Relaxed structures: Fm-3m NaI(100) on P4/nmm BaHI(001)

1 cell of NaI(100) on 1 of BaHI(001), with [01-1] along [100]; the film is strained by +4.5% and +4.5% in the plane and −1.8% along its normal. The learned potential PET-MAD placed the film on the substrate, for up to three pairs of terminations. DFT then relaxed up to 6 Å on each side of the interface, with the rest of the substrate held and the rest of the film rigid, and the same atoms of each slab alone.

The interface (6 Ba, 6 H, 12 I and 6 Na atoms), relaxed in r2SCAN+rVV10:
30
Lattice="4.7147 0 0 0 4.7147 0 0 0 53.76" pbc="T T F"
I 2.357 0 7.295
Ba 0 2.358 8.707
H 2.351 2.355 10.006
H 0 4.714 10.005
Ba 2.353 0.002 11.33
I 0 2.357 12.6
I 2.357 0 15.042
Ba 0 2.357 16.339
H 0 0 17.671
H 2.357 2.357 17.671
Ba 2.357 0 19.002
I 0 2.357 20.299
I 2.357 0 22.741
Ba 4.714 2.357 24.025
H 4.713 0 25.344
H 2.356 2.357 25.344
Ba 2.356 0 26.681
I 4.713 2.357 27.879
I 2.353 4.712 30.705
Na 4.708 2.351 30.926
Na 2.36 4.712 33.903
I 0.002 2.356 33.975
Na 0.006 2.356 37.095
I 2.363 4.713 37.095
I 0.006 2.356 40.23
Na 2.363 4.713 40.23
I 2.362 4.714 43.338
Na 0.022 2.363 43.395
Na 2.369 4.713 46.398
I 0.01 2.353 46.547

The strained slab of Fm-3m NaI(100) alone (6 I and 6 Na atoms), relaxed in r2SCAN+rVV10:
12
Lattice="4.7147 0 0 0 4.7147 0 0 0 28.8" pbc="T T F"
I 2.367 4.711 6.515
Na 0.011 2.352 6.665
I 0.007 2.357 9.726
Na 2.366 4.711 9.669
Na 0.006 2.356 12.833
I 2.364 4.713 12.833
I 0.006 2.356 15.968
Na 2.364 4.713 15.968
Na 0.023 2.363 19.133
I 2.363 4.713 19.076
Na 2.37 4.713 22.136
I 0.01 2.353 22.285
